Relaxed point defects in ZnAsCaSr2GaO4 (P4/nmm)

Each is one defect in a periodic cell, named by the atoms that it adds and removes. Nearby atoms may have rearranged, and its site needn't be the most stable one. Unless it was free, the lattice is the bulk crystal's, which may come from another functional.

One interstitial As atom (As11Ca10Ga10O40Sr20Zn10, charge -3), loosely relaxed in r2SCAN:
101
Lattice="7.6882 -3.8441 0 3.8441 7.6882 0 0 0 20.947" pbc="T T T"
Zn 4.639 2.574 0.578
Zn 4.584 -0.574 0.691
As 7.857 -2.917 1.183
As 8.542 0.914 1.421
As 8.519 4.821 1.446
As 4.781 4.83 1.521
As 2.569 0.995 1.565
As 5.24 1.004 2.458
Ca 10.688 2.872 3.164
Ca 6.95 2.982 3.239
Ca 6.972 -0.993 3.266
Ca 3.158 -1 3.401
Ca 3.15 2.974 3.372
O 4.976 6.738 4.613
O 6.92 -2.915 4.674
O 8.852 -0.962 4.704
O 8.828 2.904 4.653
O 3.037 4.878 4.71
O 6.908 4.81 4.799
O 5.034 -1.044 4.865
Ga 5.005 0.98 4.921
O 6.989 0.979 4.947
O 4.974 3.004 4.887
O 3.014 0.946 4.959
Ga 1.122 0.951 5.055
Ga 8.849 0.975 5.076
Ga 8.848 4.772 5.08
Ga 4.97 4.883 5.074
Sr 3.075 -0.929 6.712
Sr 6.874 -0.935 6.691
Sr 3.052 2.863 6.702
Sr 6.855 2.875 6.682
Sr 10.722 2.895 6.719
O 4.988 0.972 6.911
O 1.014 0.949 6.952
O 8.933 0.97 6.969
O 8.841 4.712 6.968
O 4.944 4.953 6.964
O 6.804 2.887 9.247
O 2.999 -0.954 9.252
O 6.819 -0.944 9.259
Sr 1.022 0.971 9.303
Sr 4.889 0.96 9.289
Sr 8.728 0.962 9.307
O 2.99 2.864 9.25
O 10.664 2.891 9.272
Sr 4.872 4.818 9.31
Sr 8.722 4.797 9.315
Sr 2.899 -0.955 11.745
Sr 2.903 2.869 11.74
Sr 6.74 2.878 11.739
Sr 10.594 2.885 11.743
Sr 6.743 -0.96 11.756
O 4.805 0.949 11.775
O 0.957 0.968 11.776
O 8.646 0.952 11.78
O 4.8 4.807 11.775
O 8.639 4.806 11.782
O 6.637 -0.976 14.109
O 2.79 -0.95 14.095
O 2.839 2.858 14.081
O 6.636 2.877 14.069
O 10.502 2.876 14.075
Sr 4.74 0.943 14.344
Sr 8.577 0.943 14.346
Sr 4.742 4.801 14.339
Sr 8.591 4.809 14.343
Sr 0.894 0.959 14.359
Ga 2.778 -0.969 16.023
Ga 2.797 2.876 16
Ga 6.637 2.88 15.977
Ga 10.479 2.868 15.986
Ga 6.641 -0.979 16.056
O 6.629 -2.914 16.247
O 4.695 -0.973 16.215
O 8.575 -0.971 16.188
O 6.627 0.969 16.225
O 4.716 2.878 16.248
O 8.555 2.871 16.21
O 2.788 4.798 16.217
O 6.621 4.79 16.221
O 4.701 6.717 16.248
O 2.786 0.956 16.284
Ca 4.711 0.971 17.702
Ca 8.513 0.954 17.725
Ca 4.679 4.789 17.739
Ca 8.513 4.774 17.702
Ca 0.863 0.947 17.765
As 6.562 -0.948 18.908
As 2.728 -1.066 19.096
As 10.36 2.781 19.135
As 2.761 2.97 19.131
As 6.554 2.913 19.164
Zn 3.245 0.935 20.232
Zn 6.225 -2.8 20.387
Zn 6.261 0.89 20.505
Zn 8.395 -0.958 20.672
Zn 4.603 6.715 20.686
Zn 8.43 2.787 20.789
Zn 6.593 4.809 20.793
Zn 2.824 4.695 20.924

One interstitial Sr atom (As10Ca10Ga10O40Sr21Zn10, charge +2), loosely relaxed in r2SCAN:
101
Lattice="7.6882 -3.8441 0 3.8441 7.6882 0 0 0 20.947" pbc="T T T"
Zn 6.73 -2.882 0.001
Zn 4.806 -0.959 -0.001
Zn 8.651 -0.964 -0.002
Zn 2.885 0.961 -0.001
Zn 6.727 0.96 0
Zn 8.651 2.883 -0.002
As 0.965 0.958 1.601
As 4.805 0.965 1.601
As 8.655 0.959 1.597
As 4.806 4.805 1.593
As 8.647 4.807 1.597
Ca 6.728 -0.96 3.048
Ca 2.883 -0.964 3.086
Ca 2.885 2.886 3.086
Ca 6.728 2.887 3.065
Ca 10.573 2.88 3.065
O 6.729 -2.885 4.532
O 4.811 -0.954 4.547
O 8.645 -0.967 4.546
O 6.728 0.964 4.533
O 2.884 0.961 4.561
O 4.808 2.889 4.555
O 8.651 2.883 4.556
O 2.882 4.803 4.561
O 6.731 4.808 4.56
O 4.804 6.722 4.556
Ga 0.963 0.954 4.842
Ga 4.805 0.969 4.841
Ga 8.647 0.952 4.849
Ga 8.654 4.815 4.849
Ga 4.806 4.806 4.872
Sr 6.728 -0.961 6.418
Sr 2.878 -0.942 6.543
Sr 10.539 2.841 6.454
Sr 2.89 2.863 6.542
Sr 6.763 2.927 6.454
O 0.957 0.955 6.759
O 4.812 0.968 6.759
O 8.635 0.952 6.768
O 4.806 4.805 6.787
O 8.666 4.814 6.768
Sr 8.076 -2.92 9.022
Sr 5.384 0.997 9.022
O 6.728 -0.963 9.116
Sr 8.797 0.99 9.176
O 10.496 2.845 9.156
O 6.804 2.921 9.156
Sr 4.808 4.809 9.193
Sr 8.502 4.777 9.174
O 2.845 -1.071 9.286
O 2.927 2.994 9.285
Sr 2.882 0.961 10.477
Sr 6.73 -0.958 11.745
O 4.917 0.914 11.66
O 0.849 1.006 11.661
O 8.614 1.039 11.784
Sr 6.756 2.732 11.766
Sr 10.546 3.031 11.767
O 8.691 4.729 11.783
O 4.805 4.804 11.82
Sr 2.845 3.461 11.92
Sr 6.765 6.145 11.921
O 2.892 -0.967 14.183
O 6.728 -0.962 14.152
O 2.878 2.888 14.183
O 6.72 2.899 14.173
O 10.582 2.866 14.173
Sr 0.983 0.966 14.398
Sr 4.787 0.955 14.398
Sr 8.607 0.995 14.488
Sr 4.806 4.805 14.522
Sr 8.694 4.77 14.488
Ga 2.892 -0.96 16.101
Ga 6.729 -0.961 16.066
Ga 2.877 2.881 16.1
Ga 6.719 2.886 16.093
Ga 10.583 2.879 16.094
O 6.732 -2.886 16.374
O 4.813 -0.964 16.391
O 8.645 -0.959 16.39
O 2.885 0.96 16.374
O 6.726 0.963 16.374
O 4.801 2.888 16.4
O 8.651 2.882 16.39
O 2.882 4.804 16.403
O 6.732 4.805 16.404
O 4.813 6.721 16.4
Ca 0.959 0.962 17.855
Ca 4.811 0.959 17.855
Ca 8.648 0.959 17.876
Ca 4.806 4.805 17.894
Ca 8.654 4.806 17.877
As 2.887 -0.958 19.342
As 6.729 -0.961 19.348
As 2.882 2.878 19.341
As 6.728 2.88 19.344
As 10.573 2.886 19.344
Zn 4.806 2.883 20.944
Zn 2.885 4.802 20.941
Zn 6.727 4.808 20.942
Zn 4.807 6.728 20.944

One interstitial Ca atom (As10Ca11Ga10O40Sr20Zn10, charge +2), loosely relaxed in r2SCAN:
101
Lattice="7.6882 -3.8441 0 3.8441 7.6882 0 0 0 20.947" pbc="T T T"
Zn 6.729 -2.883 0.002
Zn 4.806 -0.959 -0.001
Zn 8.651 -0.963 0
Zn 2.885 0.96 -0.001
Zn 6.727 0.96 0.001
Zn 8.65 2.883 -0.002
As 0.965 0.957 1.603
As 4.804 0.965 1.603
As 8.655 0.96 1.599
As 4.806 4.805 1.592
As 8.645 4.806 1.599
Ca 2.881 -0.965 3.09
Ca 6.729 -0.96 3.054
Ca 2.887 2.888 3.09
Ca 6.728 2.889 3.074
Ca 10.572 2.879 3.074
O 6.725 -2.884 4.536
O 4.81 -0.955 4.549
O 8.647 -0.966 4.549
O 6.732 0.964 4.536
O 2.884 0.962 4.567
O 4.808 2.891 4.564
O 8.65 2.884 4.569
O 2.884 4.803 4.57
O 6.728 4.809 4.57
O 4.804 6.721 4.565
Ga 0.96 0.955 4.841
Ga 4.809 0.969 4.841
Ga 8.65 0.952 4.859
Ga 4.806 4.806 4.892
Ga 8.651 4.816 4.858
Sr 6.729 -0.96 6.432
Sr 2.881 -0.925 6.542
Sr 2.889 2.848 6.543
Sr 10.54 2.848 6.466
Sr 6.762 2.921 6.466
O 8.643 0.944 6.78
O 0.95 0.958 6.756
O 4.818 0.966 6.756
O 4.806 4.806 6.808
O 8.658 4.824 6.779
Sr 8.146 -2.911 9.035
Sr 5.312 0.995 9.033
O 6.728 -0.958 9.135
Sr 8.783 0.98 9.183
O 10.512 2.847 9.163
O 6.796 2.918 9.163
Sr 4.806 4.803 9.214
Sr 8.522 4.79 9.184
O 2.842 -0.957 9.314
O 2.925 2.875 9.313
Ca 2.888 0.959 10.476
O 4.808 0.914 11.629
O 0.969 1.004 11.63
Sr 6.726 -0.965 11.734
O 8.611 1.026 11.774
Sr 6.742 2.753 11.756
Sr 10.556 3.014 11.756
O 8.689 4.74 11.774
O 4.806 4.806 11.808
Sr 2.849 3.392 11.906
Sr 6.763 6.216 11.907
O 6.729 -0.961 14.135
O 2.889 -0.975 14.186
O 2.88 2.894 14.185
O 6.711 2.891 14.161
O 10.591 2.873 14.16
Sr 0.998 0.965 14.397
Sr 4.771 0.955 14.398
Sr 8.614 0.993 14.475
Sr 4.806 4.804 14.511
Sr 8.688 4.771 14.474
Ga 2.891 -0.965 16.101
Ga 6.729 -0.962 16.051
Ga 2.878 2.885 16.101
Ga 6.719 2.883 16.082
Ga 10.583 2.881 16.081
O 6.732 -2.884 16.365
O 4.814 -0.965 16.383
O 8.644 -0.96 16.383
O 2.884 0.96 16.368
O 6.725 0.961 16.365
O 4.801 2.885 16.398
O 8.651 2.882 16.376
O 2.882 4.808 16.399
O 6.731 4.801 16.4
O 4.812 6.722 16.398
Ca 0.957 0.962 17.851
Ca 4.812 0.957 17.851
Ca 8.646 0.96 17.867
Ca 4.806 4.804 17.888
Ca 8.656 4.804 17.868
As 2.888 -0.957 19.34
As 6.729 -0.962 19.349
As 2.881 2.878 19.339
As 6.728 2.878 19.342
As 10.572 2.887 19.343
Zn 4.806 2.883 20.943
Zn 2.884 4.802 20.941
Zn 6.727 4.807 20.941
Zn 4.806 6.727 20.943

One interstitial Zn atom (As10Ca10Ga10O40Sr20Zn11, charge +2), relaxed in r2SCAN:
101
Lattice="7.6882 -3.8441 0 3.8441 7.6882 0 0 0 20.947" pbc="T T T"
Zn 6.704 -2.86 0.027
Zn 4.765 -0.987 0.025
Zn 8.689 2.901 0.024
Zn 6.753 4.773 0.026
Zn 2.881 2.881 0.991
As 8.719 0.868 1.548
As 1.037 1.002 1.54
As 4.737 1.048 1.547
As 4.737 4.759 1.538
As 8.652 4.801 1.648
Ca 2.895 -0.951 3.222
Ca 6.741 -0.977 3.222
Ca 6.718 2.897 3.222
Ca 10.565 2.87 3.222
Ca 2.885 2.882 3.595
O 6.731 -2.901 4.595
O 4.825 -0.962 4.594
O 6.729 0.96 4.555
O 8.635 2.881 4.592
O 6.728 4.82 4.596
O 4.808 6.726 4.566
O 8.619 -0.968 4.724
O 2.891 0.928 4.725
O 4.84 2.888 4.724
O 2.88 4.836 4.725
Ga 0.94 0.928 5.029
Ga 4.841 0.935 5.025
Ga 8.618 0.984 5.024
Ga 4.831 4.836 5.028
Ga 8.652 4.803 4.977
Sr 2.903 -0.96 6.72
Sr 6.732 -0.979 6.721
Sr 6.726 2.899 6.721
Sr 10.556 2.879 6.721
Sr 2.885 2.883 6.783
O 0.935 0.917 6.895
O 4.853 0.932 6.892
O 8.606 0.99 6.89
O 4.836 4.847 6.894
O 8.652 4.804 6.856
O 2.89 -0.954 9.207
O 6.735 -0.969 9.207
O 2.885 2.878 9.206
O 6.727 2.891 9.208
O 10.562 2.875 9.208
Sr 0.944 0.95 9.306
Sr 4.82 0.948 9.305
Sr 8.641 0.97 9.302
Sr 4.818 4.814 9.304
Sr 8.653 4.808 9.291
Sr 2.896 -0.962 11.705
Sr 6.729 -0.973 11.704
Sr 2.885 2.888 11.705
Sr 6.722 2.893 11.705
Sr 10.565 2.884 11.705
O 0.968 0.96 11.78
O 4.806 0.961 11.78
O 8.646 0.962 11.778
O 4.805 4.809 11.78
O 8.649 4.802 11.775
O 2.881 -0.951 14.097
O 6.739 -0.956 14.097
O 2.884 2.882 14.11
O 6.718 2.879 14.097
O 10.573 2.875 14.096
Sr 0.961 0.96 14.279
Sr 4.807 0.961 14.279
Sr 8.65 0.962 14.278
Sr 4.806 4.806 14.278
Sr 8.65 4.806 14.275
Ga 2.883 -0.958 15.968
Ga 6.73 -0.96 15.969
Ga 2.884 2.883 15.982
Ga 6.726 2.883 15.968
Ga 10.571 2.881 15.968
O 6.729 -2.882 16.317
O 4.806 -0.959 16.319
O 6.729 0.961 16.331
O 8.649 2.882 16.321
O 6.726 4.805 16.317
O 4.805 6.727 16.33
O 8.648 -0.96 16.357
O 2.882 0.961 16.352
O 4.808 2.882 16.356
O 2.885 4.807 16.35
Ca 0.953 0.952 17.705
Ca 4.814 0.953 17.705
Ca 8.642 0.97 17.706
Ca 4.813 4.814 17.705
Ca 8.65 4.805 17.693
As 2.881 2.883 19.227
As 2.881 -1.087 19.265
As 6.601 -0.959 19.284
As 6.854 2.874 19.281
As 10.579 3.003 19.269
Zn 8.493 -0.985 20.677
Zn 2.885 0.8 20.669
Zn 4.961 2.899 20.675
Zn 2.887 4.962 20.672
Zn 6.726 0.957 20.909
Zn 4.81 6.725 20.905

One interstitial Zn atom (As10Ca10Ga10O40Sr20Zn11, charge +1, atomic moments summing to 0.6 μB), loosely relaxed in r2SCAN:
101
Lattice="7.6882 -3.8441 0 3.8441 7.6882 0 0 0 20.947" pbc="T T T"
Zn 6.7 -2.901 0.004
Zn 4.813 -0.983 -0.001
Zn 6.756 4.823 0.007
Zn 2.88 2.883 1.064
As 8.656 0.922 1.525
As 0.993 0.986 1.53
As 4.802 1 1.53
As 4.774 4.774 1.529
As 8.651 4.803 1.623
Ca 6.742 -0.972 3.18
Ca 2.893 -0.947 3.183
Ca 6.717 2.891 3.18
Ca 10.564 2.865 3.184
Ca 2.886 2.881 3.609
O 6.728 -2.904 4.581
O 4.826 -0.964 4.585
O 6.73 0.96 4.558
O 8.632 2.883 4.585
O 6.731 4.824 4.582
O 4.807 6.725 4.559
O 8.61 -0.967 4.737
O 2.891 0.917 4.734
O 4.85 2.886 4.738
O 2.88 4.845 4.734
Ga 8.651 4.804 4.949
Ga 0.936 0.926 5.004
Ga 4.841 0.931 5.005
Ga 8.618 0.986 5.006
Ga 4.835 4.836 5.004
Sr 2.898 -0.959 6.687
Sr 6.732 -0.977 6.684
Sr 6.727 2.897 6.685
Sr 10.559 2.879 6.685
Sr 2.885 2.881 6.764
O 8.652 4.804 6.837
O 0.927 0.916 6.88
O 4.851 0.924 6.882
O 8.607 0.995 6.882
O 4.841 4.848 6.88
O 2.898 -0.958 9.202
O 6.736 -0.976 9.201
O 2.885 2.885 9.202
O 6.72 2.894 9.201
O 10.56 2.876 9.2
Sr 0.95 0.941 9.291
Sr 4.821 0.945 9.292
Sr 8.632 0.979 9.293
Sr 4.823 4.825 9.292
Sr 8.649 4.802 9.275
Sr 2.89 -0.957 11.714
Sr 6.73 -0.967 11.715
Sr 2.884 2.879 11.716
Sr 6.728 2.89 11.714
Sr 10.564 2.882 11.713
O 0.959 0.96 11.779
O 4.808 0.96 11.779
O 8.65 0.96 11.78
O 4.806 4.805 11.78
O 8.65 4.807 11.773
O 6.74 -0.958 14.11
O 2.881 -0.949 14.111
O 2.885 2.882 14.117
O 6.717 2.88 14.111
O 10.574 2.87 14.111
Sr 0.962 0.958 14.304
Sr 4.808 0.961 14.304
Sr 8.648 0.961 14.305
Sr 4.807 4.807 14.305
Sr 8.65 4.805 14.303
Ga 2.885 -0.958 15.992
Ga 6.732 -0.961 15.991
Ga 2.884 2.882 15.998
Ga 6.725 2.882 15.993
Ga 10.572 2.88 15.992
O 6.732 -2.884 16.315
O 4.808 -0.958 16.319
O 6.728 0.96 16.332
O 8.649 2.88 16.321
O 6.724 4.806 16.316
O 4.806 6.727 16.334
O 8.652 -0.961 16.356
O 2.884 0.962 16.352
O 4.804 2.882 16.356
O 2.884 4.803 16.351
Ca 0.961 0.956 17.739
Ca 4.812 0.956 17.739
Ca 8.644 0.965 17.74
Ca 4.807 4.809 17.739
Ca 8.651 4.805 17.715
As 2.89 -1.051 19.243
As 6.635 -0.976 19.248
As 6.821 2.899 19.249
As 10.567 2.971 19.243
As 2.886 2.881 19.287
Zn 8.478 -0.981 20.741
Zn 2.9 0.792 20.745
Zn 4.977 2.896 20.741
Zn 2.874 4.972 20.743
Zn 6.728 0.96 20.879
Zn 8.643 2.906 20.944
Zn 4.806 6.726 20.891

One interstitial Ga atom (As10Ca10Ga11O40Sr20Zn10, charge +3), relaxed in r2SCAN:
101
Lattice="7.6882 -3.8441 0 3.8441 7.6882 0 0 0 20.947" pbc="T T T"
Zn 6.696 -2.855 0.011
Zn 4.755 -0.992 0.001
Zn 8.7 2.913 0.004
Zn 6.761 4.776 0.012
Ga 2.884 2.878 1.012
As 8.736 0.854 1.536
As 1.052 0.993 1.516
As 4.721 1.063 1.534
As 4.72 4.774 1.517
As 8.653 4.804 1.643
Ca 6.752 -0.993 3.26
Ca 2.901 -0.946 3.262
Ca 6.711 2.908 3.26
Ca 10.561 2.861 3.262
Ca 2.888 2.88 3.665
O 6.732 0.957 4.543
O 6.734 -2.911 4.594
O 4.834 -0.965 4.588
O 8.629 2.879 4.588
O 6.73 4.826 4.595
O 4.81 6.723 4.562
O 8.611 -0.973 4.736
O 2.896 0.916 4.739
O 4.852 2.887 4.736
O 2.879 4.843 4.74
Ga 4.85 0.927 5.049
Ga 8.614 0.984 5.049
Ga 8.655 4.8 4.99
Ga 0.941 0.919 5.053
Ga 4.835 4.838 5.054
Sr 2.906 -0.959 6.754
Sr 6.736 -0.984 6.755
Sr 2.887 2.88 6.828
Sr 6.725 2.9 6.755
Sr 10.555 2.876 6.754
O 0.936 0.913 6.907
O 4.86 0.927 6.904
O 8.601 0.989 6.904
O 4.838 4.848 6.908
O 8.653 4.802 6.859
O 2.897 -0.956 9.215
O 6.735 -0.975 9.215
O 2.884 2.882 9.22
O 6.724 2.895 9.215
O 10.56 2.876 9.215
Sr 0.949 0.945 9.317
Sr 4.821 0.949 9.316
Sr 8.634 0.974 9.317
Sr 4.819 4.821 9.317
Sr 8.651 4.805 9.301
Sr 2.888 -0.958 11.706
Sr 6.73 -0.966 11.707
Sr 2.883 2.885 11.706
Sr 6.726 2.89 11.706
Sr 10.564 2.882 11.707
O 0.961 0.962 11.782
O 4.804 0.96 11.781
O 8.648 0.962 11.781
O 4.805 4.807 11.781
O 8.649 4.807 11.777
O 6.744 -0.957 14.098
O 2.88 -0.946 14.098
O 2.884 2.882 14.106
O 6.711 2.882 14.097
O 10.571 2.871 14.098
Sr 0.957 0.956 14.254
Sr 4.811 0.96 14.255
Sr 8.644 0.964 14.253
Sr 4.806 4.812 14.254
Sr 8.649 4.807 14.255
Ga 2.882 -0.956 15.959
Ga 6.732 -0.96 15.96
Ga 2.885 2.881 15.965
Ga 6.725 2.885 15.958
Ga 10.568 2.88 15.959
O 6.73 -2.881 16.319
O 4.806 -0.957 16.317
O 6.728 0.962 16.333
O 8.647 2.882 16.32
O 6.722 4.805 16.319
O 4.803 6.728 16.333
O 8.651 -0.961 16.369
O 2.882 0.963 16.362
O 4.805 2.882 16.368
O 2.883 4.803 16.359
Ca 0.952 0.95 17.673
Ca 4.816 0.951 17.671
Ca 8.639 0.972 17.672
Ca 4.812 4.817 17.672
Ca 8.648 4.807 17.654
As 2.881 -1.108 19.238
As 2.882 2.885 19.242
As 10.571 3.029 19.239
As 6.577 -0.954 19.271
As 6.878 2.874 19.272
Zn 8.467 -0.995 20.646
Zn 2.883 0.777 20.618
Zn 4.986 2.924 20.646
Zn 2.887 4.988 20.625
Zn 6.725 0.961 20.875
Zn 4.806 6.727 20.86

One interstitial Ga atom (As10Ca10Ga11O40Sr20Zn10, charge +1), loosely relaxed in r2SCAN:
101
Lattice="7.6882 -3.8441 0 3.8441 7.6882 0 0 0 20.947" pbc="T T T"
Ga 2.857 2.893 1.164
As 0.927 0.94 1.513
As 4.881 0.943 1.506
As 8.578 0.976 1.487
As 4.838 4.834 1.515
As 8.649 4.803 1.586
Ca 6.745 -0.97 3.169
Ca 2.901 -0.943 3.177
Ca 6.719 2.889 3.172
Ca 10.564 2.861 3.176
Ca 2.897 2.877 3.685
O 6.728 -2.908 4.583
O 4.834 -0.965 4.589
O 6.734 0.958 4.573
O 8.632 2.881 4.587
O 6.736 4.826 4.584
O 4.811 6.725 4.563
O 8.606 -0.97 4.754
O 2.897 0.906 4.757
O 4.865 2.886 4.766
O 2.883 4.853 4.752
Ga 0.931 0.919 5.017
Ga 4.854 0.925 5.03
Ga 8.614 0.99 5.023
Ga 4.846 4.844 5.021
Ga 8.654 4.803 4.957
Sr 2.906 -0.962 6.701
Sr 6.735 -0.981 6.699
Sr 6.734 2.9 6.7
Sr 10.558 2.879 6.698
Sr 2.886 2.88 6.789
O 8.655 4.802 6.847
O 0.924 0.908 6.892
O 4.859 0.917 6.903
O 8.61 0.998 6.897
O 4.851 4.854 6.896
O 2.902 -0.957 9.212
O 6.736 -0.985 9.213
O 2.893 2.882 9.215
O 6.724 2.893 9.214
O 10.556 2.88 9.213
Sr 0.953 0.937 9.299
Sr 4.832 0.937 9.304
Sr 8.629 0.972 9.3
Sr 4.828 4.832 9.3
Sr 8.644 4.804 9.277
Sr 2.887 -0.959 11.717
Sr 6.737 -0.96 11.722
Sr 2.877 2.881 11.719
Sr 6.725 2.887 11.722
Sr 10.572 2.873 11.722
O 0.955 0.96 11.776
O 4.803 0.957 11.779
O 8.651 0.967 11.777
O 4.808 4.799 11.777
O 8.655 4.804 11.769
O 6.744 -0.954 14.102
O 2.876 -0.944 14.102
O 2.881 2.883 14.104
O 6.709 2.875 14.105
O 10.577 2.867 14.103
Sr 0.959 0.957 14.302
Sr 4.808 0.958 14.304
Sr 8.645 0.965 14.302
Sr 4.808 4.809 14.304
Sr 8.648 4.804 14.304
Ga 2.882 -0.957 15.985
Ga 6.732 -0.96 15.985
Ga 2.881 2.884 15.98
Ga 6.72 2.881 15.989
Ga 10.573 2.88 15.987
O 6.729 -2.883 16.296
O 4.805 -0.958 16.301
O 2.881 0.967 16.345
O 6.726 0.96 16.324
O 4.796 2.882 16.349
O 8.648 2.88 16.304
O 2.882 4.8 16.346
O 6.722 4.805 16.297
O 4.806 6.727 16.327
O 8.655 -0.959 16.35
Ca 0.962 0.957 17.733
Ca 4.805 0.958 17.735
Ca 8.644 0.965 17.736
Ca 4.803 4.809 17.735
Ca 8.646 4.804 17.703
As 2.899 -1.014 19.212
As 6.658 -0.994 19.195
As 6.777 2.916 19.202
As 10.557 2.941 19.205
As 2.882 2.884 19.373
Zn 8.435 -0.988 20.773
Zn 2.912 0.766 20.812
Zn 6.722 0.96 20.778
Zn 5.007 2.907 20.809
Zn 2.86 5.007 20.796
Zn 4.805 6.729 20.822
Zn 6.68 -2.931 20.902
Zn 4.847 -0.996 20.895
Zn 8.607 2.918 20.882
Zn 6.769 4.851 20.904

One interstitial Ga atom (As10Ca10Ga11O40Sr20Zn10, charge +2, atomic moments summing to 0.6 μB), loosely relaxed in r2SCAN:
101
Lattice="7.6882 -3.8441 0 3.8441 7.6882 0 0 0 20.947" pbc="T T T"
Ga 2.878 2.882 1.087
As 8.636 0.91 1.509
As 0.992 0.959 1.508
As 4.819 1.014 1.514
As 4.777 4.813 1.513
As 8.654 4.803 1.624
Ca 6.749 -0.984 3.224
Ca 2.903 -0.945 3.226
Ca 6.715 2.901 3.224
Ca 10.562 2.861 3.226
Ca 2.891 2.879 3.674
O 6.732 -2.911 4.593
O 4.834 -0.966 4.593
O 6.733 0.957 4.561
O 8.631 2.88 4.591
O 6.734 4.826 4.593
O 4.811 6.724 4.565
O 8.608 -0.971 4.75
O 2.896 0.91 4.751
O 4.859 2.886 4.753
O 2.881 4.849 4.75
Ga 0.938 0.92 5.039
Ga 4.85 0.927 5.039
Ga 8.615 0.986 5.038
Ga 4.839 4.839 5.038
Ga 8.655 4.8 4.978
Sr 2.905 -0.961 6.726
Sr 6.735 -0.983 6.723
Sr 6.729 2.898 6.722
Sr 10.557 2.877 6.724
Sr 2.888 2.88 6.803
O 0.933 0.913 6.902
O 4.857 0.923 6.903
O 8.607 0.992 6.903
O 4.842 4.849 6.902
O 8.654 4.801 6.855
O 2.899 -0.958 9.211
O 6.736 -0.977 9.206
O 2.886 2.881 9.212
O 6.723 2.895 9.205
O 10.561 2.875 9.206
Sr 0.947 0.943 9.309
Sr 4.826 0.946 9.311
Sr 8.632 0.977 9.315
Sr 4.822 4.822 9.312
Sr 8.652 4.801 9.292
Sr 2.891 -0.956 11.714
Sr 6.733 -0.968 11.708
Sr 2.884 2.881 11.715
Sr 6.722 2.89 11.706
Sr 10.563 2.878 11.706
O 0.957 0.959 11.778
O 4.807 0.956 11.78
O 8.647 0.964 11.784
O 4.806 4.807 11.78
O 8.65 4.805 11.774
O 6.743 -0.955 14.101
O 2.875 -0.945 14.101
O 2.883 2.883 14.107
O 6.71 2.877 14.098
O 10.573 2.867 14.099
Sr 0.959 0.96 14.275
Sr 4.805 0.959 14.276
Sr 8.646 0.96 14.279
Sr 4.806 4.807 14.276
Sr 8.647 4.808 14.277
Ga 2.88 -0.954 15.972
Ga 6.732 -0.96 15.973
Ga 2.882 2.882 15.974
Ga 6.72 2.883 15.969
Ga 10.568 2.877 15.97
O 6.73 -2.884 16.305
O 4.805 -0.955 16.308
O 6.726 0.962 16.329
O 8.645 2.879 16.308
O 6.72 4.806 16.305
O 4.802 6.728 16.33
O 8.652 -0.961 16.362
O 2.88 0.966 16.357
O 4.8 2.881 16.36
O 2.883 4.8 16.355
Ca 0.955 0.954 17.704
Ca 4.811 0.954 17.703
Ca 8.64 0.969 17.703
Ca 4.808 4.812 17.703
Ca 8.647 4.806 17.671
As 2.899 -1.063 19.221
As 6.614 -0.981 19.23
As 6.835 2.905 19.234
As 10.557 2.986 19.219
As 2.885 2.883 19.32
Zn 8.443 -0.996 20.715
Zn 2.902 0.762 20.714
Zn 5.011 2.929 20.728
Zn 2.869 5.004 20.714
Zn 6.723 0.962 20.81
Zn 4.806 6.728 20.821
Zn 6.688 -2.898 20.933
Zn 4.809 -0.991 20.933
Zn 8.649 2.915 20.928
Zn 6.772 4.824 20.939

O in place of one As atom (As9Ca10Ga10O41Sr20Zn10, charge +1), loosely relaxed in r2SCAN:
100
Lattice="7.6882 -3.8441 0 3.8441 7.6882 0 0 0 20.947" pbc="T T T"
Zn 4.807 -0.964 0.009
Zn 6.68 0.958 0.007
Zn 8.66 2.839 0.004
Zn 4.797 2.921 0.007
Zn 2.887 4.804 0.006
Zn 6.779 4.803 0.006
O 0.964 0.961 0.942
As 8.617 0.857 1.626
As 4.694 0.986 1.626
As 8.77 4.772 1.626
As 4.84 4.903 1.626
Ca 2.912 -0.98 3.175
Ca 6.703 -0.947 3.176
Ca 2.903 2.909 3.177
Ca 6.728 2.88 3.165
Ca 10.557 2.851 3.177
O 6.747 -2.892 4.533
O 8.647 -0.98 4.53
O 2.869 0.964 4.532
O 4.813 6.742 4.532
O 4.808 -0.965 4.596
O 6.72 0.959 4.592
O 4.808 2.889 4.599
O 8.65 2.872 4.594
O 2.886 4.803 4.603
O 6.738 4.8 4.591
Ga 8.643 0.946 4.927
Ga 4.792 0.962 4.928
Ga 4.816 4.818 4.929
Ga 8.666 4.795 4.926
Ga 0.964 0.96 4.961
Sr 6.731 2.882 6.63
Sr 2.897 -0.971 6.654
Sr 6.72 -0.958 6.655
Sr 2.891 2.89 6.656
Sr 10.564 2.87 6.655
O 8.645 0.929 6.815
O 0.964 0.958 6.83
O 4.78 0.959 6.818
O 4.812 4.832 6.819
O 8.68 4.8 6.817
O 2.885 -0.97 9.176
O 6.725 -0.954 9.183
Sr 8.652 0.953 9.243
O 2.892 2.889 9.181
O 6.733 2.87 9.175
O 10.57 2.874 9.184
Sr 0.966 0.963 9.25
Sr 4.794 0.963 9.257
Sr 4.82 4.798 9.255
Sr 8.65 4.801 9.256
Sr 2.897 -0.962 11.711
Sr 6.723 -0.974 11.72
Sr 2.89 2.871 11.717
Sr 6.723 2.89 11.717
Sr 10.568 2.89 11.72
O 0.964 0.955 11.757
O 4.818 0.96 11.766
O 8.649 0.957 11.757
O 4.8 4.813 11.769
O 8.648 4.797 11.766
O 2.887 -0.965 14.129
O 6.727 -0.96 14.133
O 2.888 2.879 14.132
O 6.731 2.881 14.132
O 10.572 2.879 14.132
Sr 0.962 0.96 14.319
Sr 4.805 0.96 14.322
Sr 8.652 0.958 14.324
Sr 4.808 4.801 14.327
Sr 8.655 4.802 14.321
Ga 2.886 -0.962 16.02
Ga 6.729 -0.963 16.024
Ga 2.888 2.88 16.023
Ga 6.731 2.882 16.022
Ga 10.571 2.879 16.022
O 6.729 -2.886 16.369
O 4.807 -0.962 16.373
O 8.651 -0.965 16.368
O 2.885 0.959 16.37
O 6.73 0.96 16.373
O 4.809 2.879 16.375
O 8.65 2.881 16.376
O 2.885 4.802 16.365
O 6.731 4.804 16.372
O 4.807 6.726 16.367
Ca 0.964 0.958 17.78
Ca 4.805 0.957 17.79
Ca 8.652 0.957 17.789
Ca 4.808 4.805 17.787
Ca 8.653 4.804 17.79
As 2.888 -0.97 19.364
As 6.73 -0.96 19.371
As 2.882 2.89 19.357
As 6.725 2.878 19.376
As 10.58 2.876 19.357
Zn 6.779 -2.89 20.931
Zn 8.65 -1.006 20.943
Zn 2.837 0.964 20.931
Zn 4.813 6.773 20.942
